Relaxed structures from a DFT study of interstitial H near the interface of orthorhombic Hf0.5Zr0.5O2(100) on amorphous SiO2

They can include metastable forms and reference structures, such as a clean host or a free molecule. Learned potentials proposed many of the starting structures, and made any amorphous part.

A periodic cell (HHf25O174Si37Zr25, net moment 1 μB), relaxed in r2SCAN:
262
Lattice="11.3069 0 0 0.0483 11.343 0 0 0 25.8547" pbc="T T T"
O 11.174 10.27 0.044
O 2.868 5.993 0.133
O 9.666 7.987 0.051
O 6.752 1.012 0.211
O 4.923 7.638 0.228
O 9.314 1.865 0.25
O 0.355 6.822 0.284
O 7.254 8.802 0.25
O 4.859 4.064 0.38
O 2.433 10.915 0.372
H 4.414 0.847 0.73
Zr 2.245 1.918 0.926
Zr 9.156 4.109 0.902
Hf 1.094 5.042 0.964
Hf 3.526 9.262 1.06
Zr 11.258 8.61 1.214
Zr 4.63 5.793 1.271
Zr 6.864 10.587 1.336
Hf 5.993 2.808 1.357
Hf 10.444 0.626 1.455
O 4.258 1.411 1.515
Hf 8.207 7.328 1.456
O 10.992 3.607 1.758
O 6.585 6.14 1.79
O 8.822 10.776 1.758
O 1.843 8.427 1.878
O 7.718 3.318 2.43
O 2.079 3.396 2.432
O 5.279 10.094 2.421
O 0.931 1.089 2.453
O 9.026 5.517 2.478
O 3.184 5.593 2.644
O 9.888 7.939 2.603
O 4.152 7.915 2.661
O 11.038 10.245 2.7
O 6.41 1.075 2.768
O 5.257 4.002 2.949
O 0.681 6.111 2.908
O 7.446 8.837 2.884
O 2.998 10.72 3.03
O 9.781 1.634 3.121
Zr 0.255 2.87 3.625
Zr 7.114 5.165 3.621
Zr 2.42 7.332 3.631
Zr 4.6 0.447 3.678
Zr 9.27 9.721 3.739
Hf 7.928 1.839 4.035
Hf 3.454 4.091 4.013
Hf 10.27 6.316 4.012
Hf 5.657 8.563 3.967
Hf 1.258 10.889 3.988
O 3.512 1.991 4.375
O 10.345 4.234 4.507
O 5.777 6.531 4.472
O 1.241 8.807 4.499
O 8.081 11.125 4.523
O 0.519 1.293 5.028
O 5.079 10.328 5.046
O 7.299 3.569 5.091
O 2.756 5.823 5.122
O 9.563 8.115 5.076
O 1.699 3.559 5.225
O 8.519 5.821 5.247
O 3.928 8.1 5.264
O 10.72 10.398 5.285
O 6.183 1.293 5.361
O 4.679 4.246 5.719
O 0.197 6.535 5.695
O 6.977 8.809 5.655
O 2.51 11.104 5.702
O 9.173 2.017 5.761
Zr 2.32 1.817 6.283
Zr 9.112 4.079 6.314
Zr 4.585 6.352 6.277
Zr 0.077 8.636 6.277
Zr 6.873 10.894 6.308
Hf 10.379 0.649 6.621
Hf 8.135 7.429 6.597
Hf 3.655 9.685 6.629
Hf 5.878 2.896 6.667
Hf 1.372 5.147 6.654
O 6.443 6.231 7.107
O 1.931 8.576 7.135
O 4.148 1.741 7.172
O 10.967 3.981 7.162
O 8.697 10.845 7.175
O 0.849 1.141 7.598
O 7.64 3.442 7.748
O 3.15 5.668 7.702
O 9.901 7.964 7.654
O 5.412 10.244 7.666
O 11.046 10.232 7.839
O 2.008 3.404 7.94
O 8.789 5.701 7.86
O 4.287 7.993 7.871
O 6.543 1.169 7.995
O 0.757 6.28 8.339
O 7.519 8.584 8.322
O 9.78 1.765 8.431
O 5.247 3.963 8.428
O 3.073 10.826 8.382
Zr 6.95 5.237 8.927
Zr 2.514 7.446 8.888
Zr 9.229 9.755 8.9
Zr 4.756 0.66 8.971
Zr 0.191 2.905 8.961
Hf 10.219 6.441 9.191
Hf 1.228 10.841 9.155
Hf 5.71 8.725 9.299
Hf 7.943 1.949 9.368
Hf 3.431 4.064 9.353
O 5.703 6.63 9.69
O 1.215 8.784 9.658
O 10.315 4.375 9.826
O 3.536 1.988 9.989
O 8.295 11.296 9.979
O 0.641 1.231 10.117
O 9.614 8.177 10.245
O 2.733 5.847 10.27
O 5.164 10.485 10.267
O 7.306 3.726 10.434
O 8.419 6.002 10.416
O 10.724 10.403 10.378
O 6.197 1.479 10.648
O 1.608 3.568 10.636
O 3.9 8.228 10.555
O 7.033 8.972 10.946
O 11.321 6.57 11.027
O 4.666 4.319 11.062
O 2.269 10.855 11.134
O 9.174 2.23 11.159
Zr 2.191 1.575 11.525
Zr 9.052 4.307 11.512
Zr 4.464 6.428 11.464
Zr 0.151 8.691 11.462
Hf 10.01 0.437 11.683
Zr 6.755 10.985 11.697
Hf 8.251 7.587 11.849
Hf 1.243 5.291 11.867
Hf 5.915 3.072 12.127
O 6.398 6.409 12.168
O 1.847 8.25 12.304
Hf 3.371 9.533 12.322
O 10.877 4.019 12.526
O 0.283 1.506 12.625
O 8.482 11.133 12.609
O 3.017 5.835 12.854
O 9.903 8.216 12.897
O 3.489 1.014 12.975
O 8.793 5.84 13.014
O 10.994 10.361 12.964
O 5.184 10.411 13.109
O 6.102 1.294 13.16
O 7.46 3.84 13.249
O 4.628 7.778 13.198
O 1.905 3.305 13.277
Si 0.292 2.898 13.424
O 7.303 8.328 13.54
O 4.545 3.449 13.596
Si 6.12 7.277 13.583
Si 4.807 0.528 13.8
O 0.803 5.883 13.791
Si 10.348 9.312 14.034
Si 7.822 5.185 14.164
O 2.714 9.892 14.184
Si 2.281 6.151 14.343
Si 3.17 3.535 14.398
O 6.501 6.062 14.633
O 0.315 8.744 14.835
O 11.05 2.714 14.882
O 9.211 9.628 15.141
O 2.891 4.91 15.195
O 2.547 7.47 15.211
Si 1.886 8.956 15.192
O 4.762 0.687 15.427
O 2.857 2.367 15.481
O 8.701 4.995 15.503
O 0.363 0.303 15.972
Si 11.07 1.78 16.2
Si 4.094 1.846 16.378
O 5.05 3.166 16.549
O 9.525 7.368 16.455
O 9.514 1.59 16.594
Si 9.22 8.958 16.634
Si 9.417 5.781 16.739
O 1.798 9.574 16.71
O 10.812 5.022 17.065
Si 0.553 10.511 17.149
O 0.551 2.637 17.321
O 7.494 3.081 17.326
O 7.794 9.155 17.431
O 10.458 9.697 17.4
Si 6.035 3.587 17.762
O 3.658 1.411 17.883
Si 8.698 2.173 17.857
Si 11.088 3.814 18.127
O 8.636 5.582 18.124
O 6.094 5.162 18.163
O 0.802 0.013 18.502
O 8.081 0.933 18.674
O 9.735 3.096 18.708
Si 7.079 8.919 18.898
Si 7.337 5.814 19.018
O 5.56 2.744 19.058
O 5.463 9.066 19.175
Si 4.242 1.855 19.349
O 0.668 4.327 19.348
O 7.311 7.386 19.31
O 1.283 6.905 19.683
O 7.789 9.959 19.913
Si 8.439 0.066 19.984
O 0.554 9.378 20.048
Si 0.308 10.956 19.972
O 4.687 0.532 20.137
O 10.062 11.251 20.115
O 3.289 2.671 20.394
O 7.474 5.058 20.433
Si 1.155 5.445 20.376
O 3.085 8.74 20.405
Si 1.549 8.245 20.561
Si 4.692 8.799 20.601
O 2.618 5.107 20.942
O 0.992 0.438 21.132
O 5.076 4.377 21.206
O 7.953 0.896 21.258
O 5.193 7.445 21.341
Si 3.566 3.917 21.432
Si 4.674 0.161 21.718
Si 6.58 4.622 21.704
O 0.159 5.549 21.654
O 5.072 9.938 21.696
O 1.068 7.962 22.088
O 7.207 3.26 22.285
O 3.251 0.403 22.383
Si 7.215 1.663 22.434
Si 1.68 0.652 22.561
O 5.719 1.068 22.551
O 6.502 5.78 22.838
Si 0.44 6.646 22.822
Si 5.461 7.025 22.887
O 3.381 3.67 23.03
O 1.386 2.139 23.133
O 4.083 6.665 23.637
O 10.394 6.817 23.682
O 6.144 8.232 23.747
O 1.204 10.922 23.67
O 8.058 1.37 23.788
O 1.607 6.209 23.834
Si 2.496 2.857 24.119
Si 2.818 6.939 24.642
O 3.262 1.729 24.968
O 2.659 8.468 25.143
Si 7.915 1.853 25.296
Si 10.175 6.474 25.268
Si 5.866 8.668 25.262
Si 1.129 11.079 25.26
O 1.835 3.601 25.463
O 10.708 4.836 25.525
O 7.417 3.363 25.655
O 5.201 10.099 25.663
O 0.567 1.222 25.758
O 8.631 5.891 25.768

A periodic cell (HHf25O174Si37Zr25, charge -1), relaxed in r2SCAN:
262
Lattice="11.3069 0 0 0.0483 11.343 0 0 0 25.8547" pbc="T T T"
O 9.829 7.889 0.108
O 6.75 1.006 0.218
O 11.305 10.044 0.186
O 9.369 1.82 0.251
O 5.053 4.158 0.32
O 0.488 6.672 0.299
O 2.584 10.735 0.369
Hf 1.254 4.839 0.849
Hf 3.783 9.066 0.833
Zr 9.135 4.145 0.919
Zr 2.464 1.428 1.25
Hf 5.983 2.764 1.292
Zr 4.645 5.789 1.272
Hf 8.194 7.424 1.318
Zr 6.685 10.464 1.314
Hf 10.41 0.468 1.374
Zr 0.065 8.364 1.427
H 5.723 8.855 1.351
O 8.733 10.718 1.756
O 4.314 1.829 1.911
O 10.94 3.906 1.889
O 6.583 6.276 1.857
O 2.024 8.626 1.891
O 7.627 3.408 2.409
O 2.878 5.565 2.448
O 0.684 1.119 2.467
O 1.998 3.26 2.514
O 5.008 10.33 2.523
O 8.869 5.645 2.573
O 4.233 7.775 2.585
O 9.696 7.994 2.611
O 6.505 1.076 2.782
O 11.003 10.188 2.759
O 7.352 8.892 2.88
O 2.796 0.088 3.013
O 5.187 4.276 2.952
O 0.562 6.687 2.963
O 9.699 1.691 3.053
Zr 0.16 2.891 3.6
Zr 7.014 5.207 3.627
Zr 2.42 7.436 3.585
Zr 4.666 0.706 3.714
Zr 9.191 9.792 3.707
Hf 5.575 8.702 3.926
Hf 7.932 1.891 4.006
Hf 3.349 4.154 3.958
Hf 10.195 6.411 4.038
Hf 1.183 10.99 4.021
O 10.308 4.352 4.529
O 5.838 6.662 4.486
O 1.323 8.946 4.541
O 3.568 2.19 4.611
O 8.071 11.203 4.585
O 7.262 3.635 5.043
O 2.746 5.89 5.038
O 0.473 1.362 5.062
O 9.535 8.181 5.082
O 5.024 10.435 5.075
O 1.611 3.651 5.235
O 8.412 5.918 5.237
O 3.904 8.184 5.221
O 10.67 10.464 5.304
O 6.145 1.38 5.375
O 6.942 8.906 5.639
O 4.682 4.385 5.706
O 0.159 6.618 5.723
O 2.464 11.198 5.735
O 9.166 2.112 5.762
Zr 4.564 6.432 6.244
Zr 2.289 1.914 6.296
Zr 9.075 4.164 6.295
Zr 0.057 8.716 6.266
Zr 6.83 10.967 6.31
Hf 10.336 0.716 6.629
Hf 1.325 5.22 6.634
Hf 8.082 7.522 6.595
Hf 3.62 9.772 6.615
Hf 5.805 2.986 6.656
O 6.399 6.329 7.127
O 1.905 8.642 7.143
O 10.919 4.066 7.183
O 8.654 10.926 7.212
O 4.107 1.848 7.251
O 0.795 1.213 7.622
O 7.582 3.516 7.717
O 3.106 5.751 7.655
O 9.865 8.038 7.654
O 5.375 10.314 7.688
O 11.017 10.291 7.841
O 8.754 5.771 7.85
O 4.26 8.063 7.858
O 6.506 1.235 8.006
O 1.967 3.481 7.951
O 7.482 8.656 8.326
O 9.736 1.839 8.444
O 5.208 4.057 8.433
O 0.728 6.342 8.35
O 3.042 10.898 8.392
Zr 6.92 5.306 8.916
Zr 2.487 7.501 8.869
Zr 9.203 9.813 8.896
Zr 4.727 0.719 8.982
Zr 0.157 2.965 8.961
Hf 1.194 10.907 9.147
Hf 10.188 6.503 9.179
Hf 5.669 8.787 9.298
Hf 7.904 2.007 9.356
Hf 3.401 4.111 9.356
O 5.674 6.694 9.698
O 1.191 8.841 9.651
O 10.286 4.435 9.836
O 8.221 0.013 10.003
O 3.51 2.05 10.023
O 0.613 1.29 10.126
O 9.589 8.229 10.246
O 2.715 5.893 10.259
O 5.122 10.534 10.291
O 7.279 3.778 10.418
O 8.389 6.056 10.411
O 10.693 10.458 10.375
O 3.872 8.279 10.557
O 6.166 1.53 10.654
O 1.573 3.621 10.65
O 11.3 6.622 11.024
O 7.007 9.021 10.952
O 4.643 4.367 11.07
O 2.224 10.9 11.135
O 9.138 2.28 11.169
Zr 0.137 8.743 11.446
Zr 2.154 1.619 11.533
Zr 9.025 4.352 11.501
Zr 4.442 6.475 11.462
Hf 9.965 0.481 11.682
Zr 6.735 11.029 11.697
Hf 8.229 7.632 11.843
Hf 1.211 5.339 11.863
Hf 5.885 3.109 12.121
O 6.38 6.436 12.17
O 1.83 8.294 12.297
Hf 3.349 9.586 12.299
O 10.848 4.06 12.54
O 0.24 1.543 12.625
O 8.455 11.173 12.63
O 2.992 5.859 12.85
O 9.896 8.241 12.886
O 3.452 1.013 12.977
O 8.774 5.877 13.008
O 10.974 10.397 12.958
O 5.171 10.429 13.103
O 6.064 1.325 13.162
O 7.434 3.871 13.239
O 4.612 7.798 13.204
O 1.878 3.314 13.292
Si 0.259 2.93 13.428
O 7.288 8.355 13.543
O 4.513 3.46 13.597
Si 6.107 7.301 13.585
Si 4.779 0.538 13.795
O 0.785 5.906 13.801
Si 10.351 9.33 14.021
Si 7.813 5.208 14.155
O 2.715 9.913 14.183
Si 2.269 6.164 14.341
Si 3.145 3.54 14.409
O 6.503 6.09 14.64
O 0.321 8.767 14.822
O 11.031 2.716 14.89
O 9.216 9.612 15.138
O 2.872 4.92 15.197
O 2.546 7.482 15.207
Si 1.893 8.971 15.184
O 4.727 0.664 15.423
O 2.843 2.373 15.498
O 8.713 4.976 15.476
O 0.376 0.289 15.975
Si 11.076 1.764 16.194
Si 4.07 1.813 16.388
O 9.57 7.33 16.447
O 9.527 1.563 16.604
O 5.055 3.106 16.565
Si 9.252 8.92 16.615
Si 9.439 5.741 16.718
O 1.81 9.572 16.71
O 10.833 4.987 17.067
Si 0.563 10.501 17.159
O 0.572 2.609 17.312
O 7.495 2.984 17.387
O 7.818 9.09 17.394
O 10.471 9.676 17.391
Si 6.031 3.5 17.792
O 3.634 1.357 17.889
Si 8.736 2.115 17.897
Si 11.117 3.78 18.131
O 8.631 5.506 18.078
O 6.084 5.084 18.152
O 0.84 11.34 18.522
O 8.199 0.85 18.726
O 9.769 3.064 18.721
Si 7.124 8.834 18.858
Si 7.343 5.729 18.989
O 5.541 2.65 19.076
O 5.509 8.991 19.095
O 0.719 4.262 19.345
O 7.357 7.302 19.275
Si 4.227 1.75 19.37
O 1.472 6.773 19.693
O 0.665 9.243 19.897
O 7.845 9.85 19.884
Si 0.379 10.818 19.988
Si 8.567 11.282 20.018
O 4.666 0.408 20.129
O 10.131 11.071 20.201
O 3.288 2.53 20.448
O 7.474 4.925 20.374
Si 1.214 5.341 20.411
O 3.17 8.683 20.414
Si 1.645 8.151 20.528
Si 4.783 8.703 20.541
O 2.601 4.914 21.085
O 1.089 0.199 21.196
O 5.088 4.219 21.248
O 5.302 7.318 21.2
O 8.018 0.733 21.301
Si 3.587 3.737 21.532
O 0.139 5.542 21.609
O 5.227 9.82 21.629
Si 4.737 0.018 21.711
Si 6.615 4.473 21.668
O 1.089 7.932 22.039
O 7.286 3.128 22.23
Si 7.269 1.537 22.447
O 3.337 0.139 22.454
O 5.758 0.976 22.514
Si 1.767 0.398 22.643
O 6.585 5.658 22.766
Si 0.469 6.617 22.792
Si 5.554 6.91 22.757
O 3.46 3.425 23.115
O 1.506 1.875 23.232
O 4.132 6.565 23.417
O 6.273 8.126 23.559
O 1.661 6.132 23.744
O 10.459 6.798 23.697
O 1.268 10.677 23.744
O 8.089 1.263 23.812
Si 2.566 2.639 24.246
Si 2.933 6.808 24.503
O 2.788 8.327 25.028
Si 6.024 8.582 25.075
O 3.366 1.643 25.21
Si 7.955 1.796 25.312
Si 10.281 6.396 25.28
Si 1.209 10.871 25.34
O 1.805 3.516 25.397
O 5.274 10.007 25.386
O 10.682 4.748 25.462
O 7.517 3.332 25.596
O 0.667 1.009 25.827
O 3 5.87 25.836
O 8.655 5.898 25.79
O 5.088 7.437 25.79
O 7.445 8.825 25.845

A periodic cell (HHf25O174Si37Zr25, charge -1), relaxed in r2SCAN:
262
Lattice="11.3069 0 0 0.0483 11.343 0 0 0 25.8547" pbc="T T T"
O 6.681 1.324 0.129
O 2.936 5.964 0.126
O 11.189 10.313 0.056
O 4.962 7.714 0.244
O 9.28 1.771 0.287
O 5.555 4.436 0.272
O 0.366 6.803 0.312
O 7.276 8.924 0.304
O 2.461 10.92 0.359
Zr 9.07 4.13 0.863
Hf 1.063 4.968 0.942
Zr 2.47 1.889 0.991
H 3.771 3.366 1.131
Hf 3.574 9.325 1.073
Zr 11.314 8.627 1.188
Zr 6.785 10.869 1.208
Zr 4.696 5.867 1.267
Hf 10.467 0.615 1.439
Hf 5.635 2.807 1.355
Hf 8.242 7.462 1.423
O 4.261 1.263 1.728
O 10.881 3.677 1.79
O 8.738 10.763 1.76
O 1.882 8.447 1.867
O 6.565 6.388 1.981
O 7.612 3.354 2.325
O 5.387 10.057 2.381
O 0.949 1.084 2.485
O 1.922 3.445 2.52
O 3.197 5.602 2.639
O 8.878 5.639 2.584
O 9.939 7.948 2.558
O 6.458 1.054 2.747
O 4.165 7.925 2.668
O 11.021 10.249 2.688
O 0.687 6.143 2.938
O 5.24 4.065 2.992
O 9.764 1.635 3.109
O 7.548 8.637 3.076
O 3.011 10.629 3.057
Zr 4.579 0.459 3.64
Zr 0.21 2.858 3.614
Zr 7.071 5.131 3.607
Zr 2.428 7.336 3.604
Zr 9.249 9.721 3.724
Hf 5.681 8.552 3.943
Hf 7.92 1.842 3.977
Hf 3.374 4.106 3.999
Hf 10.293 6.322 4.003
Hf 1.25 10.885 3.979
O 3.479 1.989 4.408
O 10.309 4.261 4.513
O 5.808 6.51 4.513
O 1.222 8.787 4.497
O 8.086 11.136 4.535
O 0.499 1.287 5.043
O 7.281 3.565 5.034
O 5.085 10.302 5.026
O 2.729 5.823 5.125
O 9.573 8.104 5.068
O 8.451 5.841 5.222
O 6.157 1.301 5.336
O 1.662 3.56 5.256
O 3.937 8.076 5.269
O 10.714 10.395 5.28
O 4.651 4.244 5.719
O 0.161 6.52 5.734
O 6.963 8.817 5.707
O 2.497 11.093 5.707
O 9.156 2.033 5.753
Zr 2.302 1.811 6.273
Zr 9.098 4.093 6.288
Zr 4.574 6.34 6.276
Zr 0.07 8.635 6.266
Zr 6.854 10.899 6.283
Hf 10.36 0.651 6.601
Hf 5.846 2.889 6.648
Hf 8.125 7.431 6.59
Hf 3.657 9.672 6.604
Hf 1.354 5.143 6.659
O 6.426 6.24 7.127
O 1.927 8.563 7.132
O 4.133 1.744 7.182
O 10.939 3.979 7.17
O 8.679 10.845 7.178
O 0.824 1.139 7.602
O 7.613 3.445 7.719
O 3.136 5.663 7.709
O 9.887 7.968 7.657
O 5.399 10.245 7.662
O 11.037 10.229 7.832
O 8.78 5.697 7.853
O 4.279 7.99 7.879
O 6.526 1.168 7.987
O 1.988 3.401 7.953
O 7.514 8.575 8.35
O 9.759 1.762 8.433
O 5.232 3.963 8.429
O 0.747 6.276 8.358
O 3.061 10.823 8.379
Zr 6.937 5.235 8.914
Zr 2.502 7.447 8.882
Zr 9.218 9.756 8.888
Zr 4.739 0.652 8.959
Zr 0.171 2.9 8.955
Hf 1.214 10.844 9.14
Hf 10.204 6.445 9.185
Hf 3.416 4.063 9.348
Hf 5.701 8.722 9.293
Hf 7.925 1.946 9.351
O 5.691 6.625 9.7
O 1.206 8.786 9.657
O 10.303 4.376 9.829
O 3.526 1.984 9.992
O 8.279 11.295 9.983
O 0.633 1.229 10.118
O 2.725 5.846 10.275
O 9.602 8.179 10.25
O 5.157 10.481 10.263
O 7.298 3.721 10.425
O 8.406 6.001 10.415
O 10.711 10.405 10.373
O 6.184 1.478 10.647
O 1.595 3.567 10.64
O 3.889 8.227 10.568
O 11.31 6.572 11.028
O 7.013 8.966 10.966
O 4.654 4.312 11.066
O 2.261 10.852 11.137
O 9.164 2.228 11.156
Zr 2.183 1.573 11.517
Zr 9.044 4.303 11.503
Zr 4.46 6.424 11.463
Zr 0.138 8.693 11.453
Hf 9.994 0.436 11.678
Zr 6.745 10.983 11.69
Hf 8.24 7.582 11.847
Hf 1.235 5.293 11.86
Hf 5.908 3.066 12.117
O 6.393 6.394 12.175
O 1.829 8.251 12.311
Hf 3.358 9.527 12.315
O 10.871 4.018 12.523
O 0.271 1.504 12.624
O 8.471 11.132 12.611
O 3.005 5.835 12.854
O 9.897 8.207 12.897
O 3.475 1.016 12.98
O 8.788 5.832 13.015
O 10.98 10.358 12.964
O 5.168 10.406 13.105
O 6.089 1.289 13.16
O 7.455 3.829 13.246
O 4.624 7.764 13.209
O 1.906 3.301 13.272
Si 0.292 2.899 13.414
O 4.547 3.448 13.602
Si 6.116 7.261 13.589
O 7.3 8.311 13.551
Si 4.794 0.522 13.797
O 0.793 5.876 13.792
Si 10.34 9.303 14.03
Si 7.821 5.171 14.162
O 2.709 9.886 14.19
Si 2.271 6.147 14.341
Si 3.168 3.533 14.394
O 6.501 6.046 14.64
O 0.306 8.745 14.841
O 11.075 2.722 14.881
O 9.201 9.601 15.143
O 2.886 4.907 15.193
O 2.532 7.464 15.218
Si 1.879 8.954 15.196
O 4.749 0.674 15.426
O 2.858 2.37 15.486
O 8.7 4.972 15.503
O 0.367 0.293 15.961
Si 11.092 1.778 16.188
Si 4.088 1.832 16.383
O 9.53 7.337 16.472
O 9.533 1.597 16.567
O 5.062 3.135 16.573
Si 9.218 8.93 16.632
Si 9.418 5.748 16.744
O 1.787 9.57 16.718
O 10.817 4.994 17.07
Si 0.538 10.508 17.148
O 0.575 2.625 17.317
O 7.504 3.019 17.364
O 7.789 9.114 17.426
O 10.447 9.685 17.398
Si 6.046 3.526 17.796
O 3.637 1.396 17.885
Si 8.733 2.126 17.861
Si 11.105 3.789 18.134
O 8.639 5.523 18.127
O 6.102 5.097 18.208
O 0.751 0.037 18.493
O 8.175 0.841 18.647
O 9.763 3.052 18.716
Si 7.096 8.865 18.899
Si 7.355 5.756 19.044
O 5.57 2.661 19.077
O 5.487 9.017 19.194
O 7.335 7.333 19.302
Si 4.226 1.808 19.361
O 0.68 4.306 19.356
O 1.29 6.88 19.679
O 7.824 9.892 19.91
O 0.663 9.376 19.993
Si 0.339 10.939 19.981
Si 8.524 11.339 19.987
O 4.622 0.461 20.132
O 10.088 11.158 20.199
O 3.302 2.647 20.412
Si 1.191 5.42 20.379
O 3.14 8.647 20.445
O 7.508 5.02 20.464
Si 1.586 8.211 20.56
Si 4.743 8.746 20.636
O 2.679 5.1 20.889
O 1.03 0.429 21.129
O 7.931 0.852 21.21
O 5.119 4.324 21.232
Si 3.593 3.905 21.438
O 5.293 7.416 21.378
Si 4.668 0.12 21.723
Si 6.621 4.568 21.743
O 0.223 5.514 21.677
O 5.105 9.906 21.713
O 1.048 7.96 22.069
O 7.255 3.195 22.283
O 3.258 0.346 22.416
Si 7.232 1.595 22.427
O 5.714 1.056 22.513
Si 1.694 0.638 22.577
Si 0.468 6.638 22.834
O 6.546 5.728 22.872
Si 5.536 6.998 22.934
O 3.357 3.701 23.027
O 1.411 2.129 23.132
O 4.133 6.689 23.652
O 10.418 6.806 23.681
O 1.191 10.937 23.692
O 8.063 1.21 23.762
O 1.65 6.239 23.838
O 6.246 8.195 23.79
Si 2.486 2.879 24.133
Si 2.864 6.944 24.666
O 3.336 1.8 24.969
Si 7.985 1.95 25.188
O 7.864 3.53 25.194
O 2.686 8.468 25.167
Si 10.194 6.495 25.279
Si 5.923 8.721 25.273
Si 1.145 11.14 25.284
O 1.803 3.628 25.435
O 10.676 4.849 25.509
O 5.241 10.164 25.583
O 0.621 1.267 25.808
O 8.642 5.989 25.845
O 9.716 8.052 25.85
